Relaxed structures: C2/c ZrMo2O8(001) on Fd-3m Si(100)

2 cells of ZrMo2O8(001) on 6 of Si(100), with [010] along [011]; the film is strained by +0.4% and −2.2% in the plane and +0.5% along its normal. The learned potential PET-MAD placed the film on the substrate, for up to three pairs of terminations. DFT then relaxed up to 6 Å on each side of the interface, with the rest of the substrate held and the rest of the film rigid, and the same atoms of each slab alone.

The interface (12 H, 24 Mo, 96 O, 102 Si and 12 Zr atoms), relaxed in r2SCAN+rVV10:
246
Lattice="7.6806 0 0 0 11.5209 0 0 0 56" pbc="T T F"
H 1.923 1.66 6.795
H 5.763 1.66 6.795
H 1.923 5.5 6.795
H 5.763 5.5 6.795
H 1.923 9.34 6.795
H 5.763 9.34 6.795
H 1.915 3.691 7.945
H 5.755 3.691 7.945
H 1.915 7.531 7.945
H 5.755 7.531 7.945
H 1.915 11.371 7.945
H 5.755 11.371 7.945
Si 1.92 2.223 8.169
Si 5.76 2.223 8.169
Si 1.92 6.063 8.169
Si 5.76 6.063 8.169
Si 1.92 9.904 8.169
Si 5.76 9.904 8.169
Si 3.839 1.896 9.46
Si 7.679 1.896 9.46
Si 3.839 5.736 9.46
Si 7.679 5.736 9.46
Si 3.839 9.576 9.46
Si 7.679 9.576 9.46
Si 0 3.818 10.816
Si 3.841 3.818 10.816
Si 0 7.658 10.816
Si 3.841 7.658 10.816
Si 0 11.498 10.816
Si 3.841 11.498 10.816
Si 1.92 0.002 12.172
Si 5.76 0.002 12.172
Si 1.92 3.842 12.172
Si 5.76 3.842 12.172
Si 1.92 7.683 12.172
Si 5.76 7.683 12.172
Si 1.92 1.92 13.527
Si 5.76 1.92 13.527
Si 1.92 5.76 13.527
Si 5.76 5.76 13.527
Si 1.92 9.601 13.527
Si 5.76 9.601 13.527
Si 0 1.92 14.885
Si 3.84 1.92 14.885
Si 0 5.76 14.885
Si 3.84 5.76 14.885
Si 0 9.601 14.885
Si 3.84 9.601 14.885
Si 0 0 16.243
Si 3.84 0 16.243
Si 0 3.84 16.243
Si 3.84 3.84 16.243
Si 0 7.681 16.243
Si 3.84 7.681 16.243
Si 1.92 0 17.6
Si 5.76 0 17.6
Si 1.92 3.84 17.6
Si 5.76 3.84 17.6
Si 1.92 7.681 17.6
Si 5.76 7.681 17.6
Si 1.92 1.92 18.958
Si 5.76 1.92 18.958
Si 1.92 5.76 18.958
Si 5.76 5.76 18.958
Si 1.92 9.601 18.958
Si 5.76 9.601 18.958
Si 0 1.92 20.316
Si 3.84 1.92 20.316
Si 0 5.76 20.316
Si 3.84 5.76 20.316
Si 0 9.601 20.316
Si 3.84 9.601 20.316
Si 0 0 21.674
Si 3.84 0 21.674
Si 0 3.84 21.674
Si 3.84 3.84 21.674
Si 0 7.681 21.674
Si 3.84 7.681 21.674
Si 1.92 0 23.031
Si 5.76 0 23.031
Si 1.92 3.84 23.031
Si 5.76 3.84 23.031
Si 1.92 7.681 23.031
Si 5.76 7.681 23.031
Si 1.92 1.92 24.389
Si 5.76 1.92 24.389
Si 1.92 5.76 24.389
Si 5.76 5.76 24.389
Si 1.92 9.601 24.389
Si 5.76 9.601 24.389
Si 3.842 1.87 25.725
Si 0 2.006 25.705
Si 7.672 9.501 25.73
Si 0.006 5.784 25.782
Si 3.836 5.831 25.798
Si 3.847 9.59 25.778
Si 7.651 0.006 26.851
Si 3.801 3.803 27
Si 3.856 11.509 27.147
Si 0.031 3.873 27.164
Si 7.678 7.648 27.251
Si 3.865 7.757 27.275
Si 1.777 11.444 28.266
Si 5.899 0.011 28.363
Si 5.666 3.923 28.359
Si 2.011 3.728 28.512
Si 1.924 7.658 28.662
Si 5.789 7.742 28.744
Si 6.072 2.006 29.598
Si 1.559 1.717 29.721
Si 2.618 5.608 29.791
Si 1.366 9.729 29.792
Si 5.261 5.664 29.91
Si 6.514 9.834 29.876
O 7.642 2.244 30.233
O 5.245 1.754 31.023
O 6.475 4.944 31.012
O 2.317 10.291 31.066
O 3.245 7.768 31.249
O 1.846 5.403 31.322
O 5.702 10.456 31.25
O 0.483 7.78 31.724
Mo 2 0.772 32.067
O 1.856 2.542 32.228
Zr 0.205 3.92 32.23
Zr 4.054 9.535 32.202
Mo 5.52 6.286 32.348
Mo 1.903 7.122 32.347
Mo 6.199 0.797 32.357
O 5.585 8.067 32.376
O 0.234 0.205 32.455
O 4.063 5.67 32.98
O 3.414 11.428 32.996
O 6.657 2.624 33.244
O 7.088 5.532 33.259
O 2.612 8.624 33.456
O 5.525 0.815 34.183
O 1.106 4.017 34.195
O 1.623 6.655 34.21
O 4.842 9.755 34.227
O 7.579 9.575 34.746
O 3.798 3.77 34.814
O 2.424 1.478 34.955
O 6.239 7.242 35.035
Mo 6.188 2.424 35.252
Zr 0.039 5.744 35.315
Mo 2.321 8.279 35.347
Zr 3.893 11.513 35.283
Mo 2.311 3.22 35.367
Mo 6.121 8.991 35.364
O 6.292 4.188 35.46
O 2.402 10.048 35.567
O 0 1.942 35.885
O 3.816 7.781 35.96
O 4.864 1.709 36.366
O 1.024 7.47 36.366
O 1.462 4.718 36.501
O 5.303 10.478 36.501
O 2.702 2.942 37.281
O 6.542 8.702 37.281
O 3.15 0.191 37.408
O 6.99 5.951 37.408
O 4.274 5.756 37.892
O 0.434 11.516 37.892
O 5.615 3.451 38.23
O 1.775 9.211 38.23
Mo 1.867 4.45 38.418
Mo 5.707 10.21 38.418
Zr 4.133 1.966 38.474
Mo 5.725 5.201 38.533
Zr 0.293 7.726 38.474
Mo 1.884 10.961 38.533
O 5.606 0.431 38.73
O 1.766 6.191 38.73
O 0.43 3.824 39.037
O 4.27 9.584 39.037
O 3.149 3.704 39.538
O 6.989 9.464 39.538
O 2.712 0.953 39.669
O 6.553 6.714 39.669
O 5.314 4.936 40.453
O 1.474 10.697 40.453
O 4.864 2.192 40.582
O 1.024 7.952 40.582
O 7.58 2.077 41.092
O 3.74 7.837 41.092
O 2.409 5.468 41.387
O 6.25 11.228 41.387
Mo 2.297 0.693 41.588
Zr 3.884 3.931 41.642
Mo 6.137 6.453 41.588
Zr 0.043 9.692 41.642
Mo 6.145 1.447 41.706
Mo 2.304 7.208 41.706
O 2.399 2.443 41.888
O 6.239 8.204 41.888
O 3.744 0.145 42.242
O 7.584 5.905 42.242
O 4.864 5.706 42.709
O 1.024 11.466 42.709
O 5.303 2.954 42.843
O 1.462 8.714 42.843
O 6.542 1.178 43.624
O 2.702 6.938 43.624
O 3.15 4.188 43.751
O 6.99 9.948 43.751
O 0.351 4.02 44.196
O 4.191 9.78 44.196
O 1.707 1.72 44.51
O 5.548 7.48 44.51
Zr 0.274 0.147 44.794
Mo 5.682 2.624 44.788
Mo 1.812 3.459 44.82
Zr 4.115 5.908 44.794
Mo 1.841 8.384 44.788
Mo 5.653 9.22 44.82
O 5.571 4.359 45.176
O 1.731 10.12 45.176
O 4.223 2.014 45.362
O 0.382 7.774 45.362
O 6.94 1.926 45.941
O 3.099 7.687 45.941
O 2.603 5.003 45.975
O 6.443 10.763 45.975
O 1.44 3.147 46.71
O 5.281 8.907 46.71
O 1.084 0.425 46.76
O 4.924 6.185 46.76
O 7.637 5.742 47.547
O 3.797 11.502 47.547
Mo 2.336 4.599 47.92
Mo 6.049 5.252 47.937
Mo 6.176 10.359 47.92
Mo 2.208 11.013 47.937
Zr 0.22 2.035 47.98
Zr 4.06 7.795 47.98
O 3.918 4.019 48.183
O 0.078 9.78 48.183
O 6.425 3.486 48.251
O 2.585 9.247 48.251
O 6.433 0.549 48.442
O 2.593 6.31 48.442
O 1.328 3.602 49.043
O 5.168 9.362 49.043
O 1.607 0.588 49.196
O 5.447 6.348 49.196

The strained slab of C2/c ZrMo2O8(001) alone (24 Mo, 96 O and 12 Zr atoms), relaxed in r2SCAN+rVV10:
132
Lattice="7.6806 0 0 0 11.5209 0 0 0 32" pbc="T T F"
O 6.406 5.361 6.86
O 2.566 11.122 6.86
O 6.69 2.331 7.024
O 2.85 8.091 7.024
O 1.581 5.383 7.627
O 5.422 11.144 7.627
O 1.588 2.436 7.844
O 5.428 8.196 7.845
O 4.112 1.928 7.881
O 0.272 7.689 7.881
Mo 1.96 0.669 8.131
Zr 0.136 3.895 8.083
Mo 5.8 6.429 8.131
Zr 3.976 9.655 8.083
Mo 5.685 1.334 8.152
Mo 1.844 7.095 8.152
O 0.367 0.176 8.498
O 4.208 5.936 8.498
O 6.91 5.495 9.312
O 3.07 11.256 9.312
O 6.589 2.784 9.357
O 2.749 8.544 9.357
O 5.418 0.922 10.091
O 1.093 4.006 10.121
O 1.577 6.682 10.091
O 4.934 9.767 10.121
O 3.809 3.938 10.732
O 7.649 9.699 10.732
O 2.472 1.584 10.884
O 6.312 7.344 10.884
Mo 6.217 2.457 11.242
Mo 2.377 8.218 11.242
Zr 3.885 0.02 11.271
Mo 2.343 3.321 11.281
Zr 0.045 5.781 11.271
Mo 6.183 9.081 11.281
O 6.33 4.196 11.568
O 2.49 9.957 11.568
O 0.003 1.893 11.852
O 3.844 7.653 11.852
O 4.873 1.741 12.308
O 1.033 7.502 12.308
O 1.471 4.75 12.443
O 5.311 10.51 12.443
O 2.711 2.974 13.223
O 6.551 8.734 13.223
O 3.159 0.223 13.351
O 6.999 5.984 13.351
O 0.443 0.028 13.834
O 4.283 5.788 13.834
O 5.624 3.483 14.172
O 1.783 9.244 14.172
Zr 4.142 1.998 14.417
Mo 1.875 4.482 14.361
Zr 0.302 7.758 14.417
Mo 5.716 10.243 14.361
Mo 5.734 5.233 14.476
Mo 1.893 10.994 14.476
O 5.615 0.463 14.673
O 1.774 6.224 14.673
O 0.439 3.856 14.979
O 4.279 9.617 14.979
O 3.158 3.736 15.48
O 6.998 9.496 15.48
O 2.721 0.986 15.611
O 6.561 6.746 15.611
O 5.323 4.968 16.395
O 1.482 10.729 16.395
O 4.873 2.224 16.524
O 1.033 7.984 16.524
O 7.589 2.109 17.034
O 3.748 7.87 17.034
O 2.418 5.5 17.33
O 6.259 11.261 17.33
Mo 2.306 0.725 17.531
Mo 6.146 6.486 17.531
Mo 6.153 1.48 17.648
Zr 3.893 3.964 17.584
Mo 2.313 7.24 17.648
Zr 0.052 9.724 17.584
O 2.408 2.476 17.831
O 6.248 8.236 17.831
O 3.753 0.177 18.184
O 7.593 5.938 18.184
O 4.873 5.738 18.651
O 1.033 11.499 18.651
O 5.311 2.986 18.786
O 1.471 8.746 18.786
O 6.551 1.21 19.566
O 2.711 6.971 19.566
O 3.159 4.22 19.693
O 6.999 9.98 19.693
O 0.36 4.052 20.138
O 4.2 9.813 20.138
O 1.716 1.752 20.452
O 5.556 7.513 20.452
Zr 0.283 0.18 20.736
Mo 5.69 2.656 20.73
Zr 4.124 5.94 20.736
Mo 1.85 8.416 20.73
Mo 1.821 3.492 20.762
Mo 5.662 9.252 20.762
O 5.58 4.392 21.119
O 1.739 10.152 21.119
O 4.231 2.046 21.304
O 0.391 7.806 21.304
O 6.948 1.959 21.883
O 2.612 5.035 21.917
O 3.108 7.719 21.883
O 6.452 10.796 21.917
O 1.093 0.457 22.702
O 1.449 3.179 22.652
O 4.933 6.217 22.702
O 5.29 8.939 22.652
O 3.806 0.014 23.49
O 7.646 5.774 23.49
Zr 0.229 2.067 23.922
Mo 2.345 4.631 23.862
Mo 6.057 5.285 23.88
Zr 4.069 7.828 23.922
Mo 6.185 10.392 23.862
Mo 2.217 11.045 23.88
O 3.927 4.052 24.126
O 0.087 9.812 24.126
O 6.434 3.519 24.193
O 2.594 9.279 24.193
O 6.442 0.582 24.384
O 2.602 6.342 24.384
O 1.337 3.634 24.985
O 5.177 9.394 24.985
O 1.616 0.62 25.138
O 5.456 6.381 25.138
